Relaxed surfaces of Tl2In2Se3 (P21/c)

Miller indices refer to the conventional cell with roughly a = 10.4 Å, b = 6.8 Å, c = 12.6 Å, beta = 116.0°. A slab's termination, or an adsorbate's site, needn't be the most stable one. Unless it was free, the lattice is the bulk crystal's, which may come from another functional.

A (10-1) slab (16 In, 24 Se and 16 Tl atoms), relaxed in r2SCAN+rVV10 with the first 28 atoms held:
56
Lattice="6.8824 0 0 0 12.5142 0 0 0 32.9038" pbc="T T F"
Tl 1.408 7.237 12.026
Tl 5.477 1.057 12.383
Tl 1.406 11.457 12.548
Tl 5.474 5.277 12.906
In 1.484 3.093 13.704
In 5.304 9.423 14.019
Se 2.919 0.97 14.361
Se 2.857 5.24 14.383
Se 2.691 9.38 14.418
Se 6.133 7.311 15.339
Se 6.36 3.207 15.396
Se 6.298 11.451 15.374
In 1.863 7.268 15.737
In 4.925 1.084 16.053
Tl 2.033 11.414 16.851
Tl 4.847 5.234 17.209
Tl 2.036 3.12 17.374
Tl 4.849 9.454 17.731
In 1.957 7.27 18.53
In 5.019 1.085 18.845
Se 0.75 1.043 19.244
Se 0.522 5.147 19.186
Se 0.585 9.417 19.208
Se 4.026 3.114 20.2
Se 3.963 7.384 20.222
Se 4.191 11.488 20.164
In 1.578 11.445 20.563
In 5.398 5.261 20.878
Tl 2.06 3.245 7.609
Tl 4.854 9.384 8.041
Tl 2.038 7.3 8.056
In 2.043 11.413 8.325
Tl 4.817 1.089 8.437
In 4.873 5.195 8.661
Se 0.716 1.11 9.449
Se 0.656 5.14 9.564
Se 0.536 9.416 9.656
Se 4.026 7.334 10.411
Se 4.156 3.173 10.509
Se 3.963 11.518 10.505
In 1.551 3.081 10.96
In 5.372 9.44 11.292
Tl 1.33 3.091 21.319
Tl 5.688 9.329 21.593
Tl 1.447 7.197 22.511
Tl 5.457 1.113 22.675
In 1.534 11.434 23.43
In 5.3 5.25 23.737
Se 2.984 0.927 24.343
In 1.666 3.087 24.417
Se 2.644 9.247 24.369
Se 2.785 5.359 24.476
In 5.159 9.353 24.615
Se 6.268 11.607 24.913
Se 6.094 3.097 24.994
Se 6.419 7.213 25.056

A (10-1) slab (16 In, 24 Se and 16 Tl atoms), relaxed in r2SCAN+rVV10 with the first 30 atoms held:
56
Lattice="6.8824 0 0 0 12.5142 0 0 0 33.5372" pbc="T T F"
Tl 5.477 1.057 11.86
Tl 1.406 11.457 12.026
Tl 5.474 5.277 12.383
In 1.484 3.093 13.182
In 5.304 9.423 13.497
Se 2.919 0.97 13.838
Se 2.857 5.24 13.86
Se 2.691 9.38 13.895
Se 6.133 7.311 14.816
Se 6.36 3.207 14.873
Se 6.298 11.451 14.852
In 1.863 7.268 15.215
In 4.925 1.084 15.53
Tl 2.033 11.414 16.329
Tl 4.847 5.234 16.686
Tl 2.036 3.12 16.851
Tl 4.849 9.454 17.209
In 1.957 7.27 18.007
In 5.019 1.085 18.322
Se 0.75 1.043 18.721
Se 0.522 5.147 18.664
Se 0.585 9.417 18.686
Se 4.191 11.488 19.642
Se 4.026 3.114 19.677
Se 3.963 7.384 19.699
In 1.578 11.445 20.04
In 5.398 5.261 20.356
Tl 1.408 3.077 21.154
Tl 5.477 9.411 21.512
Tl 1.406 7.297 21.677
Tl 2.498 7.087 7.546
Tl 4.575 1.446 7.764
In 5.054 5.137 8.266
Se 0.759 1.279 8.575
Se 0.406 9.269 8.819
In 1.62 11.461 8.997
Se 0.786 5.224 9.163
Se 4.07 11.581 9.747
Se 4.276 3.16 10.19
Se 4.082 7.177 10.155
In 1.649 3.091 10.356
In 5.331 9.38 10.642
Tl 1.384 7.248 11.459
Tl 5.498 1.106 22.078
In 1.552 11.488 22.895
In 5.233 5.263 23.181
Se 2.606 5.193 23.347
Se 2.8 1.177 23.382
Se 2.813 9.287 23.79
Se 6.096 3.13 24.374
In 5.263 9.407 24.54
Se 6.476 11.599 24.719
Se 6.123 7.074 24.962
In 1.828 3.216 25.271
Tl 2.308 6.907 25.774
Tl 4.385 1.267 25.991

A (001) slab (16 In, 24 Se and 16 Tl atoms), relaxed in r2SCAN+rVV10 with the first 20 atoms held:
56
Lattice="10.5098 0 0 0 13.7647 0 0 0 25.8919" pbc="T T F"
In 0.087 1.484 11.469
In 0.087 8.366 11.469
In 5.081 5.019 11.66
In 5.081 11.902 11.66
Se 4.698 0.75 11.779
Se 4.698 7.632 11.779
Se 9.088 6.36 12.243
Se 9.088 13.243 12.243
Tl 7.238 2.036 12.946
Tl 7.238 8.918 12.946
Tl 1.685 5.474 13.158
Tl 1.685 12.357 13.158
Se 0.314 2.857 13.709
Se 0.314 9.739 13.709
Se 4.64 4.026 14.059
Se 4.64 10.908 14.059
Tl 3.269 1.408 14.61
Tl 3.269 8.29 14.61
Tl 8.226 4.847 14.822
Tl 8.226 11.729 14.822
Tl 9.713 1.199 7.456
Tl 4.442 4.986 7.664
Tl 4.384 11.932 7.694
Se 2.925 0.781 7.898
Se 3.001 7.625 7.895
Se 7.33 6.09 8.168
Se 7.381 13.071 8.212
Tl 6.052 8.624 8.849
Tl 5.917 1.817 8.931
Tl 0.509 5.896 8.851
Tl 0.408 12.305 9.248
Se 9.106 9.79 9.823
Se 9.073 2.896 9.867
In 2.626 1.54 10.297
In 2.646 8.367 10.289
Se 2.862 4.234 10.448
Se 2.89 11.056 10.446
In 7.603 5.026 10.455
In 7.609 11.853 10.479
Se 6.395 0.448 15.538
Se 6.225 7.426 15.663
In 10.386 1.923 16.145
In 10.454 8.726 16.099
In 4.92 12.233 16.335
In 4.971 5.201 16.383
Se 10.434 6.14 16.424
Se 10.4 13.055 16.386
In 7.763 9.282 16.788
In 7.679 2.356 16.855
In 2.22 5.094 16.881
In 2.194 12.108 16.861
Se 1.927 2.625 17.516
Se 1.825 9.648 17.632
Se 6.165 10.781 18.143
Se 6.234 3.926 18.214
Tl 4.451 8.237 18.352

A (110) slab (16 In, 24 Se and 16 Tl atoms), relaxed in r2SCAN+rVV10 with the first 20 atoms held:
56
Lattice="12.5627 0 0 -4.6479 11.8881 0 0 0 26.1425" pbc="T T F"
In -1.763 9.837 11.428
In 4.685 9.595 11.594
In 6.853 3.59 11.824
In 0.301 3.792 11.811
Se 2.295 5.53 11.847
Se -2.705 7.409 11.845
Se 6.677 0.996 12.247
Se 6.851 10.855 12.371
Tl 3.414 2.011 12.766
Tl 9.943 1.763 12.871
Tl 0.745 7.82 13.275
Tl 7.277 7.573 13.377
Se -1.342 10.96 13.786
Se 8.112 4.495 13.941
Se 3.574 8.867 13.879
Se 0.465 2.402 14.034
Tl 4.409 5.789 14.443
Tl -1.622 5.543 14.545
Tl 1.742 11.599 14.949
Tl -4.291 11.352 15.054
Tl 7.047 3.249 7.371
Tl 1.129 3.406 7.543
Se 7.435 0.249 8.132
Tl 4.611 9.393 8.059
Se 7.298 10.562 8.23
Se -0.673 5.75 8.32
Se 4.223 4.025 8.381
Tl 8.387 7.477 8.94
Tl 1.934 6.922 8.999
Tl 10.209 1.104 9.369
Tl 4.329 1.172 9.388
Se 8.574 4.049 9.903
Se 1.185 1.895 10.19
In 2.563 11.056 10.44
In -3.994 11.17 10.367
In -1.737 5.234 10.58
Se 0.635 9.258 10.565
In 4.631 4.913 10.769
Se 5.817 7.341 10.751
Se 4.928 2.439 15.471
Se 9.813 0.372 15.59
In -1.257 9.672 16.068
In 4.857 9.681 16.056
Se 1.939 5.906 16.168
In 6.975 3.859 16.266
In 0.802 3.518 16.414
In 7.228 8.171 16.362
Se -2.834 7.647 16.49
In 1.26 8.448 16.535
In 9.29 2.502 16.939
In 2.9 1.777 16.973
Se 6.163 6.017 17.418
Se -1.389 4.069 17.614
Se 3.224 9.244 18.028
Se -1.813 11.345 17.956
Tl 3.479 6.24 18.796

A (100) slab (16 In, 24 Se and 16 Tl atoms), relaxed in r2SCAN+rVV10:
56
Lattice="6.8824 0 0 0 12.7644 0 0 0 32.3104" pbc="T T F"
Tl 1.481 1.341 7.288
Tl 1.961 7.724 7.288
Se 1.155 4.457 7.653
Se 2.286 10.839 7.653
Se 4.443 2.2 8.244
Se 5.881 8.583 8.244
In 5.835 4.339 8.827
In 4.489 10.721 8.827
In 5.207 0.435 10.028
In 5.117 6.817 10.028
Tl 2.539 3.894 10.23
Tl 0.903 10.277 10.23
Se 0.801 1.221 10.362
Se 2.64 7.603 10.362
Se 4.259 0.828 12.459
Tl 5.502 3.92 12.47
Se 6.064 7.21 12.459
Tl 4.821 10.302 12.47
In 1.641 0.78 12.784
In 1.8 7.163 12.784
Se 2.908 4.961 13.682
Se 0.533 11.343 13.682
In 1.53 2.906 14.621
In 1.911 9.288 14.621
Tl 5.425 0.665 15.34
Tl 4.898 7.047 15.34
Se 6.294 4.222 15.5
Se 4.029 10.604 15.5
Se 2.853 2.16 16.811
Se 0.588 8.542 16.811
Tl 1.984 5.718 16.97
Tl 1.457 12.1 16.97
In 4.972 3.476 17.689
In 5.352 9.858 17.689
Se 6.349 1.421 18.628
Se 3.975 7.803 18.628
In 5.082 5.602 19.526
In 5.241 11.984 19.526
Tl 2.061 2.462 19.84
Tl 1.38 8.844 19.84
Se 0.818 5.555 19.852
Se 2.623 11.937 19.852
Se 4.242 5.161 21.949
Se 6.081 11.543 21.949
Tl 5.98 2.488 22.08
Tl 4.344 8.87 22.08
In 1.766 5.947 22.283
In 1.676 12.329 22.283
In 2.394 2.043 23.483
In 1.048 8.425 23.483
Se 1.001 4.182 24.067
Se 2.44 10.564 24.067
Se 4.597 1.925 24.658
Se 5.727 8.308 24.658
Tl 4.922 5.041 25.022
Tl 5.402 11.423 25.022

A (010) slab (16 In, 24 Se and 16 Tl atoms), relaxed in r2SCAN+rVV10 with the first 22 atoms held:
56
Lattice="10.5098 0 0 4.954 11.4919 0 0 0 27.1206" pbc="T T F"
Tl 6.047 0.726 11.527
Tl 7.238 4.808 11.525
In 7.819 9.077 11.603
In 10.383 7.97 11.697
In 2.651 2.224 11.982
In 10.597 3.331 12.076
Tl 3.269 6.472 12.152
Tl 14.969 10.554 12.155
Se 4.698 3.641 12.811
Se 6.376 7.387 13.038
Se 8.046 11.317 12.976
Se 7.418 0.175 14.145
Se 9.088 4.105 14.082
Se 10.765 7.851 14.31
Tl 0.494 0.938 14.966
Tl 12.195 5.02 14.968
In 4.867 8.161 15.044
In 12.813 9.268 15.138
In 5.081 3.522 15.423
In 7.645 2.415 15.518
Tl 8.226 6.684 15.596
Tl 9.417 10.766 15.593
Se 9.199 3.961 7.21
Se 7.075 0.347 7.278
Tl 9.03 10.816 7.334
Se 10.494 8.107 7.379
Tl 11.96 5.326 7.777
Tl 10.747 1.295 7.914
In 12.398 9.503 8.318
In 7.652 2.528 8.622
In 4.497 8.494 8.684
Tl 8.429 6.43 8.764
In 5.113 3.499 9.332
Se 3.022 2.015 9.367
Se 4.327 5.984 9.405
Se 6.472 9.921 9.516
Se 9.139 1.641 10.647
Se 10.833 5.576 10.693
Se 12.434 9.421 10.969
Se 3.029 2.071 16.151
Se 4.631 5.916 16.427
Se 6.325 9.851 16.473
Se 8.991 1.571 17.604
Se 11.137 5.508 17.715
In 10.351 7.993 17.788
Se 12.441 9.477 17.754
In 10.967 2.998 18.437
Tl 7.035 5.062 18.356
In 7.811 8.964 18.499
In 3.066 1.989 18.803
Tl 4.717 10.196 19.206
Tl 3.504 6.166 19.343
Se 4.97 3.384 19.742
Tl 6.434 0.676 19.787
Se 8.389 11.145 19.842
Se 6.265 7.531 19.91

A (11-1) slab (16 In, 24 Se and 16 Tl atoms), relaxed in r2SCAN+rVV10 with the first 16 atoms held:
56
Lattice="12.5142 0 0 -4.1605 11.8538 0 0 0 25.6911" pbc="T T F"
Se -1.027 7.831 11.801
In 1.085 6.276 11.893
Se 3.114 7.956 11.915
Se 7.384 8.01 11.953
In 3.093 0.147 12.153
Tl 9.454 5.468 12.678
Se 3.207 2.689 12.804
Se 11.451 2.708 12.867
Tl 7.297 11.105 12.888
Se 7.311 2.775 13.022
Tl 5.234 5.044 12.983
Tl 3.077 10.678 13.189
In 1.084 4.057 13.591
In -1.069 9.672 13.697
In 9.423 2.181 14.463
In 7.27 7.797 14.569
Se -0.981 10.466 7.076
Se 7.157 10.974 7.139
Tl 3.109 6.832 7.449
Se 3.056 9.964 7.351
Tl 5.38 0.526 7.471
In -0.829 6.268 7.879
In -3.105 10.938 8.28
In 5.254 10.147 8.695
Tl 0.802 9.025 9.155
Se 1.114 5.146 9.5
Tl 3.086 2.791 9.608
In 7.272 4.019 9.551
Se 9.516 5.235 9.634
Se 5.073 5.316 9.594
Tl 9.285 8.183 9.733
Tl 11.312 2.414 9.765
In 5.263 7.884 10.352
Se 0.967 0.246 10.596
Se 1.047 11.727 10.577
In 7.247 1.474 10.661
Se 9.347 0.011 10.754
Tl 5.216 1.646 14.85
Tl 3.163 6.884 15.089
Se 5.18 9.247 15.175
Se -3.038 9.017 15.336
Se 0.972 9.118 15.262
Tl 1.001 0.756 15.355
Tl -0.992 6.298 15.363
In 7.263 5.225 15.748
In 5.27 11.726 16.141
Se 1.143 3.987 16.189
Se 4.994 4.177 16.196
Se 9.483 4.116 16.327
In 1.119 11.166 16.811
Se 11.567 0.248 17.572
Se 3.075 0.261 17.633
Se 7.429 0.091 17.821
In 3.117 3.164 18.222
Tl -3.158 9.952 18.274
Tl -0.869 3.076 18.371

A (11-2) slab (24 In, 36 Se and 24 Tl atoms), relaxed in r2SCAN+rVV10:
84
Lattice="12.5627 0 0 0.374 14.277 0 0 0 27.3911" pbc="T T F"
Se 2.811 7.836 7.11
Se 8.962 9.847 7.209
Tl 12.25 1.463 7.337
Tl 6.306 1.58 7.485
Se 2.865 0.749 7.587
Tl 12.752 8.915 7.814
Tl 6.081 9.262 7.791
Se 9.28 2.613 7.853
In 9.741 11.905 8.337
Se 0.936 4.071 8.492
Se 7.164 6.388 8.487
In 2.838 5.833 8.577
In 3.681 12.808 8.595
In 9.254 4.915 8.858
Se 8.032 13.632 9.301
Se 1.793 11.2 9.378
In 12.068 12.385 9.753
Tl 9.418 8.435 9.919
In 5.253 5.318 9.963
In 5.962 12.242 10.037
In 11.78 5.271 10.065
Tl 2.59 1.987 10.275
Se 5.963 2.812 10.291
Tl 3.52 8.785 10.279
Se 12.228 0.584 10.36
Se 0.555 7.479 10.632
Tl 9.134 1.708 10.713
Se 6.885 9.957 10.882
Se 11.048 11.039 11.795
Se 4.821 13.601 12.018
Tl 8.457 4.967 12.097
Tl 2.358 4.947 12.233
Se 11.737 4.026 12.425
Se 5.554 6.249 12.443
Tl 2.027 12.508 12.506
In 5.631 1.601 12.599
In 12.062 8.783 12.704
Tl 8.544 12.41 12.694
In 12.209 1.472 12.834
In 5.961 8.783 13.088
Se 9.936 7.353 13.314
Se 3.611 9.965 13.315
Se 10.203 0.285 14.076
Se 3.879 2.896 14.077
In 7.853 1.466 14.303
In 1.605 8.777 14.557
In 1.753 1.466 14.687
Tl 5.644 12.116 14.698
In 8.183 8.648 14.792
Se 8.26 4.001 14.948
Tl 12.162 12.018 14.885
Se 2.077 6.223 14.966
Tl 11.457 5.302 15.158
Tl 5.357 5.282 15.294
Se 9.367 10.925 15.373
Se 3.14 13.487 15.596
Se 6.929 0.293 16.509
Tl 4.68 8.541 16.678
Se 0.696 2.77 16.759
Se 1.586 9.666 17.031
Tl 10.294 1.465 17.112
Se 7.851 7.437 17.1
Tl 11.224 8.262 17.116
In 2.034 4.979 17.327
In 8.561 4.932 17.429
In 8.226 12.284 17.354
Tl 4.396 1.815 17.472
In 2.12 12.142 17.638
Se 12.396 13.327 18.013
Se 6.156 10.895 18.09
In 4.56 5.334 18.533
In 10.976 4.417 18.815
In 10.508 11.718 18.796
Se 6.65 3.862 18.904
Se 0.315 6.179 18.899
In 4.447 12.621 19.054
Se 4.535 7.637 19.538
Tl 7.733 0.987 19.601
Tl 1.062 1.334 19.577
Se 10.949 9.5 19.804
Tl 7.508 8.67 19.906
Tl 1.564 8.786 20.054
Se 4.852 0.402 20.182
Se 11.004 2.413 20.281

A (101) slab (32 In, 48 Se and 32 Tl atoms), relaxed in r2SCAN+rVV10 with the first 36 atoms held:
112
Lattice="13.7647 0 0 0 19.7526 0 0 0 26.633" pbc="T T F"
Se 0.585 17.136 11.365
Se 7.467 17.136 11.365
Se 4.026 8.219 11.62
Se 10.908 8.219 11.62
Tl 5.477 0.144 11.97
Tl 12.359 0.144 11.97
Tl 1.408 9.654 11.969
Tl 8.29 9.654 11.969
Se 2.919 2.058 12.475
Se 9.801 2.058 12.475
Se 6.133 12.908 12.601
Se 13.015 12.908 12.601
In 4.925 3.735 12.723
In 11.807 3.735 12.723
In 1.863 13.288 12.727
In 8.745 13.288 12.727
In 5.019 6.464 13.314
In 11.902 6.464 13.314
In 1.957 16.017 13.318
In 8.84 16.017 13.318
Se 0.75 6.845 13.44
Se 7.632 6.845 13.44
Se 3.963 17.695 13.566
Se 10.846 17.695 13.566
Tl 5.474 10.098 14.072
Tl 12.357 10.098 14.072
Tl 1.406 19.609 14.071
Tl 8.288 19.609 14.071
Se 2.857 11.534 14.422
Se 9.739 11.534 14.422
Se 6.298 2.617 14.677
Se 13.18 2.617 14.677
Tl 2.033 4.052 15.027
Tl 8.915 4.052 15.027
Tl 4.847 14.294 15.027
Tl 11.729 14.294 15.027
Se 0.887 17.905 7.344
Se 7.77 17.905 7.344
Tl 5.394 1.447 7.999
Tl 12.276 1.447 7.999
Se 2.85 3.042 8.123
Se 9.732 3.042 8.123
Tl 2.03 10.067 8.139
Tl 8.912 10.067 8.139
Se 5.95 14.326 8.307
Se 12.832 14.326 8.307
Se 5.826 10.686 8.528
Se 12.708 10.686 8.528
In 5.943 16.832 8.712
In 12.826 16.832 8.712
Tl 2.191 15.229 8.908
Tl 9.073 15.229 8.908
Tl 4.482 5.294 8.956
Tl 11.364 5.294 8.956
Se 0.921 7.304 9.029
Se 7.804 7.304 9.029
Se 4.254 18.583 9.495
Se 11.136 18.583 9.495
In 1.603 18.971 9.611
In 8.485 18.971 9.611
In 5.846 8.546 9.902
In 12.728 8.546 9.902
In 1.748 1.957 10.149
In 8.63 1.957 10.149
In 5.23 12.597 10.175
In 12.112 12.597 10.175
Se 2.63 12.374 10.36
Se 9.513 12.374 10.36
Se 6.346 3.346 10.467
Se 13.229 3.346 10.467
Tl 1.914 5.37 11.087
Tl 8.797 5.37 11.087
Tl 4.751 15.705 11.548
Tl 11.634 15.705 11.548
Se 0.506 16.277 15.472
Se 7.389 16.277 15.472
Se 4.198 7.443 15.606
Se 11.081 7.443 15.606
In 1.534 7.69 15.85
In 8.417 7.69 15.85
In 5.257 17.818 15.952
In 12.139 17.818 15.952
In 5.311 0.821 16.478
In 12.194 0.821 16.478
Se 2.656 1.074 16.53
Se 9.539 1.074 16.53
In 1.527 10.415 16.501
In 8.41 10.415 16.501
Se 6.211 11.876 16.568
Se 13.094 11.876 16.568
Tl 5.103 4.359 17.001
Tl 11.985 4.359 17.001
Tl 1.863 13.832 17.022
Tl 8.745 13.832 17.022
Se 0.835 5.751 17.455
Se 7.717 5.751 17.455
Se 4.19 16.198 17.642
Se 11.072 16.198 17.642
Tl 1.774 17.975 17.892
Tl 8.657 17.975 17.892
Tl 5.181 9.261 18.052
Tl 12.063 9.261 18.052
In 1.784 2.7 18.574
In 8.667 2.7 18.574
Se 2.867 11.117 18.597
Se 9.75 11.117 18.597
Se 6.111 1.957 18.654
Se 12.993 1.957 18.654
In 4.955 13.118 18.902
In 11.838 13.118 18.902
In 3.033 5.462 19.141
In 9.915 5.462 19.141

A (10-2) slab (16 In, 24 Se and 16 Tl atoms), relaxed in r2SCAN+rVV10 with the first 18 atoms held:
56
Lattice="6.8824 0 0 0 19.2663 0 0 0 26.6835" pbc="T T F"
Se 3.963 2.505 11.547
Se 6.36 12.138 11.547
Se 0.585 4.772 11.688
Se 2.857 14.406 11.688
Tl 1.406 1.439 13.215
Tl 2.036 11.072 13.215
In 5.019 8.574 13.469
In 5.304 18.208 13.469
Se 4.191 6.086 13.553
Se 6.133 15.719 13.553
Se 0.75 8.338 13.793
Se 2.691 17.971 13.793
In 1.578 5.849 13.877
In 1.863 15.483 13.877
Tl 5.477 3.352 14.131
Tl 4.847 12.985 14.131
Se 6.298 0.018 15.658
Se 4.026 9.652 15.658
Se 6.237 4.924 6.992
Se 4.086 14.558 6.992
Se 2.684 7.232 7.487
Se 0.757 16.865 7.487
Tl 4.796 2.302 8.062
In 1.72 4.957 8.077
Tl 5.528 11.935 8.062
In 1.722 14.59 8.077
In 5.061 6.787 8.281
In 5.262 16.421 8.281
Se 6.406 8.791 9.12
Se 3.918 18.424 9.12
Se 0.414 1.059 9.291
Se 3.027 10.692 9.291
In 1.836 3.053 10.107
In 1.606 12.686 10.107
Tl 1.907 7.836 10.72
Tl 1.534 17.47 10.72
Tl 4.742 5.324 10.88
Tl 5.581 14.957 10.88
In 5.453 0.268 11.013
In 4.87 9.901 11.013
Se 2.971 2.299 15.549
Se 0.47 11.932 15.549
In 1.542 4.391 16.19
In 1.899 14.024 16.19
Tl 5.296 6.533 16.921
Tl 1.38 8.742 16.857
Tl 5.028 16.167 16.921
Tl 2.061 18.375 16.857
Se 6.325 3.659 17.532
Se 3.998 13.292 17.532
In 4.725 1.329 17.611
In 5.599 10.963 17.611
Se 2.656 5.918 17.983
Se 0.785 15.551 17.983
Tl 2.033 3.309 19.271
Tl 1.409 12.942 19.271

A (112) slab (24 In, 36 Se and 24 Tl atoms), relaxed in r2SCAN+rVV10 with the first 28 atoms held:
84
Lattice="12.5627 0 0 2.893 18.548 0 0 0 24.1083" pbc="T T F"
Se 8.604 7.271 10.78
Se 11.882 9.767 10.767
Se 13.628 13.356 10.839
Se 4.368 15.736 10.828
Se 6.677 3.465 10.879
Se 3.306 1.003 10.956
Tl 9.943 3.704 11.839
Tl 3.414 3.965 11.903
Tl 2.148 10.242 11.879
Tl 8.179 10.5 11.945
In 6.362 17.105 11.9
In 8.455 15.255 11.95
In 14.57 15.547 11.963
In 12.374 17.274 12.01
In 6.853 5.794 12.098
In 4.656 7.52 12.145
Tl 0.356 0.554 12.205
In 12.864 5.963 12.208
In 10.771 7.813 12.158
Tl 11.047 12.568 12.163
Tl 4.515 12.825 12.23
Tl 6.39 0.815 12.269
Se 9.656 1.054 13.229
Se 13.027 3.517 13.152
Se 2.295 7.331 13.281
Se 5.598 9.712 13.269
Se 7.344 13.301 13.341
Se 10.622 15.796 13.328
Se 4.927 2.097 7.098
Se 7.078 5.547 7.071
Se 2.909 14.257 7.111
Se 10.495 8.047 7.175
Se 12.345 11.77 7.194
Se 5.107 17.761 7.172
Tl 4.13 5.317 7.327
Tl 8.094 17.531 7.786
Tl 13.388 8.337 8.03
Tl 5.639 14.723 7.998
Tl 7.406 8.349 8.088
In 6.922 3.318 8.259
Tl 12.161 14.817 8.287
In 2.759 1.374 8.369
In 10.66 10.253 8.449
In 1.974 12.341 8.48
Tl 15.125 16.973 8.499
Tl 9.947 5.538 8.603
In 8.899 1.462 8.905
In 0.746 3.17 9.012
In 3.837 10.351 9.215
In 8.408 11.761 9.215
Se 4.38 7.889 9.515
Se 5.848 12.005 9.646
Se 0.933 5.622 9.659
Se 11.357 1.617 9.756
Se 10.948 17.754 9.831
Se 9.5 14.045 9.864
Se 9.727 9.022 14.245
Se 8.278 5.314 14.277
Se 4.976 2.903 14.352
Se 5.73 17.445 14.45
Se 13.378 11.063 14.462
Se 14.846 15.179 14.593
In 10.818 11.307 14.894
In 2.827 12.717 14.894
In 3.024 1.35 15.097
In 7.435 3.058 15.203
Tl 9.279 17.529 15.505
Tl 4.102 6.094 15.609
In 4.689 10.726 15.629
In 1.011 3.146 15.739
In 8.566 12.815 15.659
In 9.412 1.201 15.85
Tl 7.065 8.25 15.821
Tl 11.82 14.718 16.02
Tl 13.587 8.344 16.11
Tl 5.838 14.73 16.079
Tl 11.132 5.537 16.322
Tl 15.096 17.75 16.781
Se 1.556 5.306 16.936
Se 6.881 11.297 16.914
Se 8.731 15.02 16.933
Se 11.407 2.423 17.011
Se 3.755 8.81 16.997
Se 12.149 17.521 17.037

A (111) slab (24 In, 36 Se and 24 Tl atoms), relaxed in r2SCAN+rVV10 with the first 34 atoms held:
84
Lattice="12.5627 0 0 -0.8774 14.4751 0 0 0 28.4818" pbc="T T F"
Se 8.604 6.293 11.771
Tl 11.047 11.767 11.806
Tl 4.515 12.033 11.807
Se 11.499 0.708 12.14
Tl 2.148 9.443 12.103
Tl 8.179 9.71 12.105
Se 6.677 2.629 12.805
Se 7.344 12.768 12.767
In 4.656 6.871 13.033
In 10.771 7.158 12.973
In 6.853 5.186 13.412
Se 3.306 0.261 13.486
In 0.301 5.377 13.478
Se 5.598 9.272 13.582
Tl 9.943 3.097 13.677
Tl 3.414 3.366 13.674
Se 2.295 6.968 14.18
Se 0.598 11.008 14.302
Tl 0.356 0.135 14.808
Tl 6.39 0.404 14.805
Se 9.858 8.704 14.9
Se 0.465 3.239 14.996
In 2.592 12.599 15.004
In 8.603 12.79 15.069
In 10.8 11.105 15.449
In 4.685 10.818 15.509
Se 9.656 0.872 15.677
Se 8.112 5.208 15.715
Se 4.834 2.792 16.342
Tl 7.277 8.266 16.377
Tl 0.745 8.533 16.378
Tl 10.94 5.943 16.675
Tl 4.409 6.209 16.676
Se 6.851 11.683 16.711
Se -0.395 9.776 7.107
Tl 9.201 1.081 7.512
Tl -0.574 13.385 7.671
Se 10.431 6.016 8.028
Se 11.966 1.912 8.173
Se 7.21 3.422 8.665
In 10.55 8.459 8.686
Tl 0.808 6.244 8.85
Tl 7.462 6.393 8.829
In 1.332 10.099 8.91
In 8.32 10.191 9.031
Se 9.344 12.608 9.05
Se 5.789 10.786 9.131
In 3.943 9.042 9.424
Se 4.397 14.438 9.787
Tl 4.526 3.486 10.106
Tl 10.19 3.898 10.145
Se 0.98 12.295 10.277
In 0.608 1.797 10.424
Se 4.274 6.72 10.404
In 7.275 1.563 10.457
In 2.935 0.269 10.844
In 8.497 14.284 10.915
Se 11.943 8.637 10.984
Se 1.002 4.329 11.164
Se 1.891 13.647 17.318
Se 3.513 9.339 17.498
In 0.836 3.232 17.638
In 6.959 3.692 17.567
In 9.058 1.938 18.025
In 3.163 1.704 18.057
Se 11.182 11.256 18.078
Se 1.913 5.681 18.205
Tl 5.266 14.078 18.337
Tl 11.807 0.015 18.376
Se 11.059 3.538 18.694
In 11.512 8.934 19.058
Se 6.112 5.368 19.432
Se 9.667 7.19 19.351
In 7.136 7.784 19.451
In 1.561 7.877 19.571
Tl 2.085 11.732 19.632
Tl 7.993 11.583 19.653
Se 9.123 0.079 19.817
In 4.906 9.517 19.796
Se 4.367 1.589 20.309
Se 5.025 11.96 20.454
Tl 3.467 4.591 20.811
Tl 7.132 2.42 20.97
Se 3.288 8.2 21.374

A (011) slab (16 In, 24 Se and 16 Tl atoms), relaxed in r2SCAN+rVV10 with the first 20 atoms held:
56
Lattice="10.5098 0 0 4.954 13.3952 0 0 0 26.1448" pbc="T T F"
Tl 7.238 5.171 10.844
Se 4.698 3.509 11.348
Tl 9.417 11.728 11.491
Tl 0.494 0.083 11.808
Se 6.31 10.488 11.781
Tl 3.269 6.276 12.237
In 10.383 7.795 12.617
Se 12.43 9.436 12.634
Se 9.088 3.253 12.677
In 7.645 1.066 13.04
In 7.819 8.793 13.104
Se 3.034 0.423 13.511
In 5.081 2.064 13.528
Se 6.376 6.606 13.468
Tl 1.685 3.583 13.907
Tl 4.46 9.776 14.337
Se 14.107 12.767 14.363
Tl 11.001 11.527 14.653
Se 10.765 6.35 14.797
Tl 8.226 4.688 15.301
Se 3.397 3.932 7.569
In 5.758 5.431 7.606
Se 6.486 9.786 7.589
Tl 12.579 6.68 7.969
Tl 8.819 7.282 8.353
Se 8.742 3.272 8.527
In 8.309 11.25 8.49
Tl 9.717 0.487 8.566
Se 10.546 9.981 8.73
Tl 5.861 1.791 8.777
Se 2.974 0.151 9.497
Se 4.536 7.034 9.65
In 4.879 9.611 9.685
In 2.603 2.949 9.809
In 12.759 10.605 10.254
In 10.429 3.584 10.44
Se 10.858 6.224 10.547
Se 12.407 13.21 10.678
Se 8.011 10.045 15.467
Se 4.606 3.635 15.598
In 5.035 6.275 15.705
In 7.658 12.649 15.89
In 12.861 6.91 16.336
In 10.584 0.248 16.459
Se 10.927 2.825 16.495
Se 12.49 9.708 16.648
Tl 9.602 8.068 17.368
Se 9.871 13.273 17.414
Se 6.722 6.587 17.617
Tl 5.747 9.372 17.579
In 12.109 12.004 17.654
Tl 6.645 2.577 17.792
Tl 2.885 3.179 18.176
In 9.706 4.428 18.539
Se 8.978 0.074 18.555
Se 12.067 5.927 18.576
